Relaxed structures: Fddd TiSi2(001) on P63/m Ba4Ta2O9(0001)

7 cells of TiSi2(001) on 4 of Ba4Ta2O9(0001), with [210] along [1-210]; the film is strained by −3.4% and −4.0% in the plane and +1.9% along its normal. The learned potential PET-MAD placed the film on the substrate, for up to three pairs of terminations. DFT then relaxed up to 6 Å on each side of the interface, with the rest of the substrate held and the rest of the film rigid, and the same atoms of each slab alone.

The strained slab of Fddd TiSi2(001) alone (84 Si and 42 Ti atoms), relaxed in r2SCAN+rVV10:
126
Lattice="6.0694 10.5126 0 -12.1389 0 0 0 0 24" pbc="T T F"
Ti -11.553 0.202 6.538
Ti -3.749 1.703 6.538
Ti -8.085 3.206 6.538
Ti -0.28 4.707 6.538
Ti -4.615 6.209 6.538
Ti 3.188 7.711 6.538
Ti -1.147 9.213 6.538
Si -8.941 0.717 6.605
Si -6.361 1.19 6.605
Si -1.138 2.219 6.604
Si 1.443 2.69 6.605
Si -5.472 3.721 6.604
Si -2.892 4.191 6.604
Si 2.331 5.223 6.604
Si -7.227 5.694 6.604
Si -2.003 6.724 6.604
Si 0.577 7.196 6.605
Si -6.339 8.225 6.605
Si -3.759 8.698 6.605
Si 1.465 9.726 6.605
Si 4.044 10.2 6.605
Ti -5.483 0.202 8.775
Si -2.841 0.71 8.756
Si -0.321 1.195 8.755
Ti -9.818 1.703 8.775
Si -7.177 2.212 8.756
Si -4.656 2.697 8.755
Ti -2.014 3.205 8.775
Si 0.627 3.714 8.755
Si -8.991 4.198 8.755
Ti -6.35 4.707 8.775
Si -3.708 5.215 8.755
Si -1.188 5.7 8.756
Ti 1.454 6.209 8.775
Si -8.043 6.717 8.755
Si -5.523 7.202 8.756
Ti -2.881 7.71 8.775
Si -0.24 8.219 8.755
Si 2.281 8.704 8.756
Ti 4.923 9.212 8.775
Si -4.575 9.721 8.755
Si -2.055 10.206 8.756
Si -10.291 0.441 10.927
Ti -7.649 0.953 10.914
Si -5.008 1.464 10.926
Si -2.487 1.943 10.927
Ti 0.154 2.454 10.914
Si -9.344 2.966 10.926
Si -6.823 3.445 10.927
Ti -4.181 3.956 10.914
Si -1.54 4.468 10.926
Si 0.981 4.947 10.927
Ti -8.517 5.458 10.914
Si -5.875 5.969 10.926
Si -3.354 6.449 10.927
Ti -0.713 6.96 10.914
Si 1.928 7.471 10.926
Si 4.449 7.95 10.927
Ti -5.048 8.462 10.914
Si -2.407 8.973 10.926
Si 0.114 9.452 10.927
Ti 2.755 9.963 10.914
Si 5.397 10.475 10.926
Si -4.226 0.447 13.067
Ti -1.58 0.952 13.078
Si -11.074 1.458 13.068
Si -8.561 1.949 13.067
Ti -5.915 2.454 13.078
Si -3.27 2.96 13.068
Si -0.757 3.451 13.067
Ti 1.888 3.956 13.078
Si -7.605 4.462 13.068
Si -5.093 4.952 13.067
Ti -2.447 5.458 13.078
Si 0.198 5.963 13.068
Si 2.711 6.454 13.067
Ti -6.782 6.959 13.078
Si -4.137 7.465 13.068
Si -1.624 7.956 13.067
Ti 1.021 8.461 13.078
Si 3.666 8.967 13.068
Si -5.96 9.458 13.067
Ti -3.314 9.963 13.078
Si -0.669 10.469 13.068
Ti -11.548 0.2 15.213
Si -8.915 0.726 15.226
Si -6.377 1.178 15.228
Ti -3.744 1.702 15.213
Si -1.112 2.228 15.226
Si 1.427 2.68 15.228
Ti -8.08 3.204 15.213
Si -5.447 3.729 15.226
Si -2.909 4.182 15.228
Ti -0.276 4.705 15.213
Si 2.356 5.231 15.226
Si -7.244 5.684 15.228
Ti -4.611 6.207 15.213
Si -1.979 6.733 15.226
Si 0.56 7.185 15.228
Ti 3.192 7.709 15.213
Si -6.314 8.235 15.226
Si -3.776 8.687 15.228
Ti -1.143 9.211 15.213
Si 1.489 9.737 15.226
Si 4.028 10.189 15.228
Si -2.838 0.669 17.342
Si -0.311 1.233 17.34
Si -7.173 2.171 17.342
Si -4.647 2.735 17.34
Si 0.63 3.673 17.342
Si -8.982 4.236 17.34
Si -3.705 5.174 17.342
Si -1.178 5.738 17.34
Si -8.041 6.676 17.342
Si -5.514 7.24 17.34
Si -0.237 8.178 17.342
Si 2.29 8.742 17.34
Si -4.572 9.68 17.342
Si -2.045 10.243 17.34
Ti -5.479 0.199 17.45
Ti -9.814 1.701 17.45
Ti -2.01 3.203 17.45
Ti -6.346 4.705 17.45
Ti 1.458 6.206 17.45
Ti -2.877 7.708 17.45
Ti 4.926 9.21 17.45
